Relaxed structures from a DFT study of interstitial H near the interface of amorphous HfO2 on amorphous InGa3Zn2O8

They can include metastable forms and reference structures, such as a clean host or a free molecule. Learned potentials proposed many of the starting structures, and made any amorphous part.

A periodic cell (Ga30HHf40In10O160Zn20, charge +1), relaxed in r2SCAN:
261
Lattice="11 0 0 0 11 0 0 0 25.96" pbc="T T T"
O 8.188 1.275 0.048
Ga 1.093 4.845 0.056
O 5.718 8.793 0.335
O 0.696 1.257 0.363
Ga 1.649 9.307 0.409
O 4.087 0.022 0.621
O 9.639 5.823 0.615
O 0.312 8.033 0.678
O 4.351 5.744 0.782
Zn 4.698 1.858 0.942
O 3.188 8.35 0.87
In 9.8 2.361 1.138
O 7.854 9.607 1.288
H 6.793 3.052 1.467
O 1.537 5.653 1.584
Zn 7.446 0.481 1.669
O 7.104 5.982 1.73
Zn 6.938 7.93 1.734
Ga 4.503 9.578 1.8
In 9.911 9.673 1.81
O 1.059 10.286 1.922
Ga 1.461 1.216 2.098
O 6.055 2.912 2.086
Zn 5.547 4.888 2.147
Ga 0.22 6.877 2.233
O 3.215 1.901 2.261
O 9.342 0.716 2.447
O 8.642 3.61 2.398
O 0.517 2.813 2.455
Ga 8.82 5.505 2.486
In 3.194 6.688 2.48
O 9.408 7.663 2.489
O 5.099 7.902 2.831
O 5.911 0.076 2.85
O 1.503 7.813 3.197
O 10.524 5.541 3.365
O 3.461 9.964 3.367
Zn 3.071 3.292 3.519
O 4.163 4.932 3.522
Zn 4.121 0.718 3.706
Zn 7.612 2.777 3.742
Ga 1.572 9.619 3.72
Ga 0.298 3.992 3.846
O 1.262 0.652 4.055
O 10.269 9.658 4.098
O 8.15 6.017 4.272
Ga 6.779 10.629 4.415
In 10.128 0.773 4.462
In 9.019 7.938 4.526
O 7.035 8.843 4.601
Ga 5.337 7.861 4.66
O 1.904 4.272 4.751
O 8.02 0.998 4.892
O 3.353 6.989 4.907
O 10.262 2.932 4.989
O 3.675 1.981 5.093
O 6.544 3.549 5.076
Ga 3.466 5.208 5.317
Ga 7.156 5.189 5.525
O 1.678 9.418 5.619
O 5.785 6.4 5.684
O 5.846 0.243 5.891
In 1.911 1.159 6.02
Zn 5.026 2.88 6.164
Ga 2.748 8.1 6.216
O 4.587 8.691 6.362
O 10.822 0.343 6.54
O 9.755 7.864 6.458
Zn 10.973 9.345 6.591
Ga 7.461 1.11 6.737
Ga 10.473 3.37 6.761
O 4.072 4.495 6.897
Ga 4.792 10.376 7.109
O 7.904 5.195 7.241
O 1.088 2.622 7.284
O 10.528 5.101 7.329
O 3.099 0.061 7.407
Zn 5.679 7.222 7.398
O 6.297 2.303 7.542
O 9.082 2.308 7.527
Ga 9.131 6.581 7.618
O 2.035 7.411 7.744
O 8.331 10.735 7.713
Ga 9.929 0.625 8.186
O 7.416 7.642 8.211
Zn 0.924 5.859 8.313
In 7.703 3.604 8.644
O 0.413 9.821 8.621
O 5.83 10.428 8.592
Ga 4.216 4.662 8.836
Ga 7.474 9.418 8.835
O 4.567 6.648 8.884
Ga 2.212 10.342 8.886
Zn 1.77 2.659 9.007
Zn 5.47 1.537 9.176
O 3.78 2.859 9.161
O 10.222 6.898 9.202
Ga 2.87 7.387 9.47
O 3.493 9.179 9.531
O 6.036 4.612 9.616
O 2.388 5.466 9.624
O 1.955 0.774 9.96
O 9.913 1.01 10.01
Ga 10.742 8.7 9.985
O 7.19 2.053 10.055
O 8.966 9.338 10.099
In 6.346 6.651 10.187
O 8.876 4.175 10.418
O 6.444 8.846 10.47
O 1.356 7.863 10.604
O 1.147 3.147 10.749
Ga 9.572 5.881 10.676
Ga 4.877 9.889 10.663
O 4.851 0.708 10.782
Ga 8.32 0.955 11.003
Zn 0.488 0.461 11.125
In 3.314 1.999 11.203
O 8.17 6.88 11.178
Ga 1.86 4.793 11.441
Zn 7.209 3.505 11.499
O 3.573 4.029 11.694
O 10.982 5.329 11.698
Ga 7.976 8.83 11.672
O 5.083 6.692 11.854
O 0.087 9.621 11.863
In 10.263 3.179 12.029
O 7.735 10.7 12.207
O 4.495 9.357 12.362
O 8.339 2.142 12.486
Ga 4.756 5.075 12.536
Ga 1.142 8.065 12.497
O 10.966 1.317 12.793
O 2.126 6.345 12.829
O 2.798 0.955 12.921
O 6.292 4.176 12.973
Zn 5.699 8.072 13.164
O 1.301 3.738 13.307
O 10.599 7.41 13.409
O 7.597 8.268 13.363
Zn 10.384 10.456 13.463
Zn 3.476 10.249 13.609
O 9.724 4.22 13.855
Hf 0.271 5.531 13.884
Hf 7.43 0.852 14.081
Hf 1.539 1.946 14.1
O 2.108 8.645 14.066
O 4.352 5.262 14.391
Zn 8.933 7.462 14.493
O 5.724 2.072 14.713
Hf 3.201 6.939 14.701
O 8.953 10.733 14.737
O 4.936 7.97 14.95
Hf 5.835 4.062 15.033
O 0.591 10.921 15.051
O 6.141 10.657 15.229
O 8.44 2.183 15.357
O 1.704 5.66 15.368
O 2.986 2.408 15.512
O 3.349 10.582 15.506
O 7.418 5.093 15.631
O 0.306 2.356 15.701
O 10.138 5.962 15.654
Hf 9.228 4.091 15.877
Hf 9.953 0.927 16.104
Hf 4.618 1.014 16.114
O 7.98 7.92 16.11
Hf 1.607 9.519 16.12
Hf 6.188 8.907 16.372
O 2.71 7.69 16.593
O 0.034 8.171 16.652
O 5.47 4.041 17.037
Hf 0.756 6.272 17.068
Hf 1.842 3.038 17.155
O 0.006 4.157 17.154
O 5.509 7.252 17.543
O 10.185 10.455 17.479
O 6.005 1.282 17.585
Hf 9.179 8.592 17.638
O 8.487 4.37 17.815
Hf 6.848 5.676 17.773
O 7.544 9.791 17.798
O 3.552 1.937 17.895
O 9.548 1.91 17.895
O 4.976 9.792 17.857
O 2.233 10.095 17.875
O 2.25 4.875 18.011
Hf 3.71 8.151 18.422
O 1.091 1.756 18.503
O 8.247 6.968 18.643
Hf 5.342 2.894 18.792
O 10.796 5.829 18.883
Hf 10.071 3.721 18.973
O 1.682 7.567 18.985
Hf 10.123 0.474 19.246
Hf 6.453 10.972 19.152
Hf 2.736 0.523 19.291
O 6.133 4.846 19.446
O 10.157 8.525 19.472
O 3.878 6.522 19.68
O 6.984 2.204 19.808
Hf 1.824 5.67 19.905
O 4.704 0.961 19.975
O 3.313 9.469 20.085
O 0.838 10.824 20.144
O 8.384 10.851 20.08
O 0.802 3.92 20.282
Hf 9.485 6.673 20.263
O 4.254 3.455 20.429
O 9.918 2.13 20.473
O 9.012 4.675 20.524
Hf 1.005 8.826 20.522
O 6.176 9.658 20.747
O 2.423 1.611 21.117
Hf 4.787 5.337 21.156
Hf 7.633 3.332 21.345
O 0.379 6.806 21.261
Hf 0.629 2.331 21.532
O 8.223 7.634 21.527
O 2.684 5.585 21.723
Hf 8.102 9.65 21.738
Hf 4.444 9.044 21.844
O 10.297 9.542 21.846
Hf 4.274 1.993 21.974
O 6.713 4.995 22.055
O 5.264 7.149 22.054
O 2.316 8.428 22.1
O 6.284 2.152 22.523
O 4.383 10.944 22.499
O 4.306 3.968 22.892
O 8.736 2.83 22.977
Hf 1.626 6.757 23.043
Hf 7.097 6.829 23.099
O 0.42 0.962 23.192
O 0.56 3.469 23.157
O 6.806 8.903 23.265
O 8.621 10.685 23.446
O 9.022 6.012 23.546
Hf 10.72 10.135 23.698
O 0.286 8.163 23.853
O 3.218 1.639 23.954
Hf 9.743 4.237 24.049
O 4.156 8.858 23.998
Hf 7.119 2.118 24.439
O 3.093 6.287 24.389
O 0.395 5.764 24.54
Hf 3.987 10.804 24.529
O 5.826 6.006 24.628
Hf 1.352 2.082 24.654
O 6.105 0.245 24.766
Hf 4.232 4.452 24.771
O 1.835 10.283 24.833
O 7.916 7.602 25.101
Hf 7.535 9.735 25.064
O 8.034 3.86 25.168
Hf 9.97 7.301 25.184
O 5.445 2.925 25.382
Hf 4.475 7.43 25.404
O 9.676 9.538 25.41
O 2.464 3.715 25.454
O 10.808 3.466 25.621
Zn 7.515 5.586 25.835

A periodic cell (Ga30HHf40In10O160Zn20, net moment 1 μB), relaxed in r2SCAN:
261
Lattice="11 0 0 0 11 0 0 0 25.96" pbc="T T T"
O 8.187 1.242 0.029
Ga 1.094 4.844 0.043
O 0.674 1.249 0.348
O 5.72 8.795 0.319
Ga 1.645 9.3 0.402
O 4.094 0.028 0.606
O 9.592 5.81 0.57
O 0.313 8.014 0.659
O 4.339 5.746 0.761
Zn 4.728 1.86 0.938
O 3.188 8.354 0.858
In 9.765 2.356 1.13
O 7.853 9.609 1.273
O 1.533 5.645 1.573
Zn 7.446 0.492 1.685
O 7.08 5.999 1.72
Zn 6.93 7.944 1.744
Ga 4.504 9.588 1.797
In 9.908 9.667 1.791
H 6.85 3.023 1.879
O 1.056 10.28 1.908
Ga 1.445 1.212 2.087
O 5.899 2.94 2.101
Zn 5.536 4.865 2.126
O 3.186 1.902 2.227
Ga 0.218 6.873 2.224
O 8.544 3.593 2.373
O 9.337 0.706 2.463
O 0.464 2.788 2.451
Ga 8.79 5.504 2.461
In 3.197 6.683 2.478
O 9.404 7.647 2.467
O 5.908 0.051 2.837
O 5.089 7.908 2.823
O 1.507 7.797 3.182
O 10.507 5.509 3.311
O 3.448 9.972 3.35
Zn 3.118 3.283 3.505
O 4.146 4.95 3.523
Zn 4.135 0.73 3.666
Ga 1.567 9.603 3.716
Ga 0.304 3.984 3.825
O 1.271 0.661 4.051
Zn 8.141 2.866 4.098
O 10.332 9.605 4.052
O 8.168 6.011 4.269
Ga 6.794 10.646 4.408
In 10.169 0.679 4.479
In 9.029 7.931 4.519
O 7.05 8.849 4.569
O 1.889 4.225 4.742
Ga 5.344 7.879 4.653
O 3.334 6.978 4.921
O 8.09 0.938 4.958
O 10.124 2.983 4.95
O 3.718 1.989 5.065
O 6.665 3.539 5.082
Ga 3.441 5.195 5.318
Ga 7.154 5.216 5.534
O 1.682 9.412 5.616
O 5.79 6.421 5.678
O 5.871 0.238 5.898
In 1.954 1.178 6.013
Zn 5.102 2.881 6.105
Ga 2.754 8.1 6.226
O 4.593 8.696 6.355
O 9.75 7.882 6.461
O 10.848 0.339 6.551
Zn 0.005 9.329 6.635
Ga 7.469 1.07 6.78
Ga 10.454 3.382 6.753
O 4.1 4.476 6.875
Ga 4.801 10.378 7.11
O 1.087 2.657 7.242
O 10.528 5.123 7.293
O 7.898 5.211 7.256
O 3.11 0.065 7.413
Zn 5.681 7.237 7.398
O 6.306 2.294 7.547
O 9.1 2.307 7.545
Ga 9.13 6.592 7.62
O 2.025 7.43 7.758
O 8.354 10.723 7.762
Ga 9.955 0.623 8.208
O 7.414 7.645 8.231
Zn 0.922 5.859 8.302
In 7.703 3.602 8.642
O 0.41 9.826 8.643
O 5.834 10.424 8.602
Ga 4.223 4.652 8.814
O 4.566 6.639 8.877
Ga 7.48 9.415 8.862
Ga 2.219 10.344 8.888
Zn 1.751 2.661 8.986
Zn 5.459 1.538 9.173
O 3.764 2.858 9.159
O 10.223 6.894 9.209
Ga 2.871 7.384 9.478
O 3.493 9.178 9.547
O 6.032 4.599 9.633
O 2.38 5.467 9.622
O 1.946 0.78 9.956
O 9.91 1.015 10.04
Ga 10.745 8.691 9.999
O 7.184 2.044 10.057
O 8.973 9.326 10.135
In 6.345 6.646 10.184
O 8.877 4.167 10.432
O 6.444 8.844 10.491
O 1.357 7.861 10.621
O 1.133 3.147 10.739
Ga 9.567 5.879 10.677
Ga 4.878 9.893 10.669
O 4.849 0.712 10.79
Ga 8.307 0.946 11.013
Zn 0.489 0.46 11.136
In 3.304 2.001 11.192
O 8.163 6.867 11.198
Ga 1.85 4.791 11.422
Zn 7.184 3.499 11.486
O 3.558 4.027 11.703
O 10.983 5.334 11.701
Ga 7.976 8.815 11.694
O 5.076 6.695 11.853
O 0.102 9.629 11.888
In 10.245 3.174 12.011
O 7.733 10.691 12.228
O 4.495 9.364 12.373
O 8.31 2.138 12.498
Ga 4.745 5.077 12.531
Ga 1.142 8.069 12.509
O 10.951 1.325 12.806
O 2.127 6.351 12.843
O 2.783 0.957 12.917
O 6.284 4.18 12.971
Zn 5.691 8.069 13.164
O 1.302 3.742 13.306
O 10.598 7.411 13.42
O 7.589 8.26 13.386
Zn 10.372 10.459 13.469
Zn 3.467 10.258 13.607
O 9.724 4.216 13.854
Hf 0.272 5.528 13.879
Hf 7.427 0.855 14.081
Hf 1.529 1.954 14.093
O 2.106 8.648 14.083
O 4.35 5.262 14.394
Zn 8.929 7.445 14.502
O 5.72 2.074 14.711
Hf 3.196 6.935 14.704
O 8.947 10.733 14.749
Hf 5.838 4.065 15.023
O 4.931 7.968 14.956
O 0.584 10.922 15.061
O 6.132 10.658 15.23
O 8.437 2.184 15.362
O 1.701 5.653 15.371
O 2.979 2.407 15.512
O 3.344 10.586 15.507
O 7.42 5.095 15.624
O 0.298 2.362 15.699
O 10.137 5.961 15.654
Hf 9.23 4.089 15.873
Hf 9.95 0.929 16.106
Hf 4.614 1.016 16.112
O 7.973 7.908 16.122
Hf 1.605 9.519 16.116
Hf 6.185 8.908 16.368
O 2.703 7.684 16.598
O 0.028 8.173 16.652
O 5.471 4.048 17.031
Hf 0.753 6.275 17.065
Hf 1.839 3.039 17.151
O 0.005 4.158 17.156
O 5.505 7.258 17.546
O 10.182 10.457 17.483
O 6.004 1.288 17.578
Hf 9.175 8.594 17.64
O 8.485 4.374 17.811
Hf 6.849 5.683 17.766
O 7.542 9.797 17.792
O 3.552 1.942 17.892
O 9.546 1.912 17.898
O 4.975 9.798 17.851
O 2.237 10.091 17.875
O 2.249 4.877 18.009
Hf 3.706 8.158 18.422
O 1.092 1.749 18.492
O 8.243 6.971 18.648
Hf 5.344 2.901 18.785
O 10.792 5.834 18.879
Hf 10.066 3.724 18.972
O 1.678 7.572 18.986
Hf 6.453 10.98 19.146
Hf 10.127 0.475 19.247
Hf 2.739 0.523 19.287
O 6.132 4.854 19.438
O 10.154 8.528 19.471
O 3.873 6.524 19.675
O 6.986 2.212 19.799
Hf 1.821 5.674 19.899
O 4.706 0.965 19.969
O 3.318 9.473 20.083
O 0.843 10.826 20.14
O 8.384 10.858 20.076
O 0.8 3.922 20.275
Hf 9.484 6.675 20.265
O 4.254 3.458 20.421
O 9.922 2.132 20.47
O 9.01 4.679 20.519
Hf 1.003 8.83 20.523
O 6.176 9.661 20.734
O 2.423 1.618 21.106
Hf 4.784 5.339 21.153
Hf 7.629 3.338 21.344
O 0.376 6.808 21.255
Hf 0.629 2.336 21.531
O 8.225 7.642 21.524
O 2.679 5.585 21.716
Hf 8.099 9.656 21.734
Hf 4.452 9.049 21.845
O 10.299 9.55 21.837
Hf 4.272 1.999 21.973
O 6.71 5.001 22.049
O 5.26 7.15 22.047
O 2.316 8.43 22.094
O 6.284 2.153 22.509
O 4.383 10.95 22.49
O 4.301 3.975 22.879
O 8.738 2.836 22.965
Hf 1.625 6.758 23.04
Hf 7.094 6.842 23.098
O 0.417 0.964 23.183
O 0.555 3.472 23.154
O 6.788 8.919 23.244
O 8.624 10.683 23.439
O 9.018 6.011 23.529
Hf 10.723 10.136 23.696
O 0.276 8.161 23.836
O 3.203 1.636 23.938
O 4.15 8.863 23.991
Hf 9.736 4.241 24.052
Hf 7.112 2.115 24.436
O 3.094 6.296 24.372
O 0.392 5.764 24.53
Hf 3.981 10.808 24.523
O 5.83 6.008 24.621
O 6.097 0.244 24.746
Hf 1.342 2.083 24.652
Hf 4.233 4.454 24.765
O 1.824 10.276 24.821
O 7.913 7.622 25.061
Hf 7.531 9.746 25.063
O 8.035 3.846 25.16
Hf 9.958 7.301 25.168
O 5.436 2.918 25.323
O 2.461 3.716 25.436
Hf 4.473 7.434 25.404
O 9.681 9.537 25.404
O 10.805 3.467 25.622
Zn 7.496 5.564 25.836

A periodic cell (Ga30HHf40In10O160Zn20, charge +1), relaxed in r2SCAN:
261
Lattice="11 0 0 0 11 0 0 0 25.96" pbc="T T T"
Ga 1.121 4.855 0.037
O 0.709 1.231 0.344
O 5.707 8.798 0.327
Ga 1.637 9.289 0.409
O 4.103 0.037 0.625
O 9.588 5.832 0.583
O 0.305 8.007 0.686
O 4.367 5.723 0.769
O 3.186 8.344 0.87
Zn 4.785 1.846 1.014
In 9.838 2.256 1.065
O 7.845 9.59 1.292
Zn 7.41 0.493 1.646
O 1.563 5.64 1.577
H 7.748 3.547 1.692
O 7.078 5.964 1.725
Zn 6.887 7.918 1.716
Ga 4.501 9.589 1.803
In 9.889 9.655 1.82
O 1.039 10.267 1.923
Ga 1.458 1.193 2.103
Zn 5.545 4.727 2.056
O 6.01 2.824 2.178
Ga 0.254 6.858 2.243
O 3.184 1.889 2.261
O 8.526 3.607 2.287
O 9.302 0.716 2.431
O 0.439 2.747 2.457
Ga 8.815 5.624 2.467
In 3.229 6.67 2.471
O 9.422 7.621 2.515
O 5.093 7.91 2.833
O 5.899 0.014 2.851
O 1.519 7.796 3.204
O 10.518 5.459 3.281
O 3.448 9.97 3.365
Zn 3.15 3.292 3.506
O 4.198 4.948 3.518
Zn 4.123 0.725 3.7
Zn 7.256 2.623 3.662
Ga 1.583 9.61 3.717
Ga 0.331 3.956 3.834
O 1.24 0.628 4.059
O 10.205 9.668 4.079
O 8.178 6.011 4.282
In 10.099 0.79 4.445
Ga 6.762 10.588 4.424
In 8.999 7.953 4.551
O 7.017 8.811 4.631
O 1.929 4.264 4.713
Ga 5.317 7.832 4.666
O 7.98 0.991 4.864
O 3.362 6.99 4.911
O 10.278 2.928 4.984
O 3.674 1.976 5.1
O 6.556 3.527 5.15
Ga 3.484 5.206 5.307
Ga 7.175 5.174 5.521
O 1.655 9.393 5.611
O 5.789 6.375 5.685
O 5.83 0.23 5.888
In 1.895 1.161 6.011
Zn 4.997 2.887 6.2
Ga 2.74 8.094 6.221
O 4.579 8.679 6.372
O 10.801 0.341 6.531
O 9.755 7.866 6.47
Zn 10.969 9.348 6.61
Ga 7.439 1.121 6.718
Ga 10.462 3.374 6.755
O 4.041 4.5 6.907
Ga 4.779 10.368 7.112
O 7.906 5.198 7.248
O 1.073 2.617 7.283
O 10.53 5.104 7.32
O 3.081 0.05 7.395
Zn 5.68 7.208 7.397
O 9.064 2.315 7.511
O 6.277 2.29 7.558
Ga 9.129 6.581 7.626
O 2.027 7.409 7.748
O 8.309 10.743 7.703
Ga 9.906 0.636 8.173
O 7.411 7.644 8.212
Zn 0.922 5.853 8.315
In 7.689 3.602 8.643
O 0.41 9.816 8.621
O 5.814 10.422 8.598
Ga 4.204 4.665 8.846
Ga 7.465 9.421 8.832
O 4.563 6.649 8.886
Ga 2.205 10.341 8.885
Zn 1.763 2.658 9.004
Zn 5.466 1.527 9.187
O 3.771 2.859 9.162
O 10.22 6.895 9.206
Ga 2.865 7.388 9.472
O 3.485 9.18 9.531
O 6.028 4.613 9.617
O 2.384 5.467 9.629
O 1.95 0.774 9.957
O 9.906 1.012 9.999
Ga 10.736 8.699 9.985
O 7.185 2.054 10.06
O 8.961 9.34 10.093
In 6.342 6.653 10.187
O 8.872 4.175 10.415
O 6.441 8.848 10.472
O 1.351 7.863 10.606
O 1.144 3.147 10.748
Ga 9.567 5.88 10.678
Ga 4.871 9.888 10.661
O 4.845 0.706 10.792
Ga 8.319 0.958 11.003
Zn 0.478 0.461 11.116
In 3.306 2 11.202
O 8.167 6.881 11.179
Ga 1.857 4.792 11.444
Zn 7.208 3.507 11.498
O 3.572 4.03 11.694
O 10.979 5.329 11.698
Ga 7.974 8.832 11.671
O 5.081 6.692 11.854
O 0.08 9.623 11.861
In 10.261 3.181 12.029
O 7.74 10.702 12.207
O 4.488 9.354 12.36
O 8.338 2.144 12.486
Ga 4.754 5.075 12.537
Ga 1.139 8.067 12.497
O 10.963 1.317 12.787
O 2.124 6.346 12.829
O 2.794 0.956 12.921
O 6.293 4.179 12.972
Zn 5.697 8.073 13.162
O 1.299 3.739 13.305
O 10.596 7.411 13.409
O 7.595 8.272 13.363
Zn 10.38 10.46 13.461
Zn 3.476 10.252 13.606
O 9.722 4.223 13.855
Hf 0.271 5.533 13.885
Hf 7.43 0.856 14.081
Hf 1.535 1.945 14.099
O 2.104 8.647 14.066
O 4.353 5.264 14.392
Zn 8.93 7.462 14.491
O 5.723 2.076 14.713
Hf 3.201 6.942 14.699
O 8.953 10.736 14.738
O 4.936 7.973 14.949
Hf 5.839 4.066 15.031
O 0.592 10.929 15.049
O 6.141 10.661 15.226
O 8.437 2.185 15.358
O 1.706 5.661 15.367
O 2.98 2.405 15.512
O 3.349 10.584 15.503
O 7.422 5.097 15.629
O 0.296 2.366 15.696
O 10.141 5.963 15.655
Hf 9.232 4.092 15.878
Hf 9.952 0.931 16.103
Hf 4.618 1.015 16.115
O 7.98 7.919 16.11
Hf 1.608 9.524 16.118
Hf 6.19 8.911 16.369
O 2.71 7.694 16.591
O 0.035 8.175 16.648
O 5.473 4.049 17.034
Hf 0.76 6.277 17.066
Hf 1.843 3.042 17.154
O 0.01 4.161 17.157
O 5.51 7.261 17.543
O 10.192 10.46 17.478
O 6.01 1.291 17.582
Hf 9.182 8.598 17.635
O 8.49 4.376 17.814
Hf 6.852 5.684 17.768
O 4.978 9.803 17.849
O 7.548 9.799 17.791
O 3.557 1.942 17.894
O 9.549 1.915 17.896
O 2.239 10.097 17.873
O 2.255 4.879 18.009
Hf 3.712 8.159 18.42
O 1.093 1.758 18.499
O 8.249 6.975 18.642
Hf 5.349 2.902 18.789
O 10.8 5.834 18.881
Hf 10.072 3.725 18.974
O 1.684 7.573 18.983
Hf 6.46 10.98 19.147
Hf 10.134 0.48 19.244
Hf 2.743 0.526 19.289
O 6.135 4.857 19.44
O 10.16 8.531 19.469
O 3.879 6.527 19.677
O 6.989 2.215 19.812
Hf 1.829 5.676 19.901
O 4.712 0.965 19.975
O 3.322 9.476 20.083
O 0.848 10.83 20.14
O 8.392 10.858 20.075
O 0.806 3.925 20.28
Hf 9.491 6.676 20.257
O 4.259 3.459 20.424
O 9.925 2.134 20.476
O 9.015 4.68 20.523
Hf 1.009 8.833 20.522
O 6.184 9.66 20.735
O 2.43 1.618 21.113
Hf 4.791 5.34 21.151
O 0.383 6.809 21.258
Hf 7.638 3.341 21.352
Hf 0.636 2.339 21.53
O 8.238 7.639 21.53
O 2.688 5.587 21.72
Hf 8.112 9.654 21.729
Hf 4.457 9.054 21.843
O 10.316 9.546 21.838
Hf 4.283 1.994 21.97
O 5.265 7.154 22.05
O 6.716 5.004 22.051
O 2.322 8.432 22.098
O 6.293 2.155 22.529
O 4.393 10.948 22.503
O 4.312 3.969 22.885
O 8.733 2.849 22.992
Hf 1.63 6.761 23.036
Hf 7.094 6.849 23.09
O 0.436 0.961 23.187
O 0.559 3.469 23.164
O 6.8 8.927 23.247
O 8.644 10.671 23.438
O 9.007 6.004 23.558
Hf 10.734 10.136 23.695
O 0.287 8.162 23.848
O 3.223 1.637 23.946
O 4.162 8.86 23.996
Hf 9.742 4.239 24.074
O 3.088 6.288 24.39
Hf 7.104 2.128 24.453
O 0.393 5.767 24.538
Hf 3.992 10.807 24.538
Hf 1.368 2.086 24.643
O 5.833 6.013 24.62
O 6.106 0.25 24.766
Hf 4.243 4.447 24.767
O 1.843 10.265 24.836
O 7.912 7.632 25.075
Hf 7.549 9.755 25.058
O 8.055 3.835 25.222
Hf 9.963 7.309 25.173
O 5.444 2.931 25.379
O 2.474 3.715 25.441
Hf 4.47 7.431 25.398
O 9.693 9.539 25.419
O 10.829 3.471 25.635
Zn 7.504 5.599 25.812
O 8.22 1.202 25.954
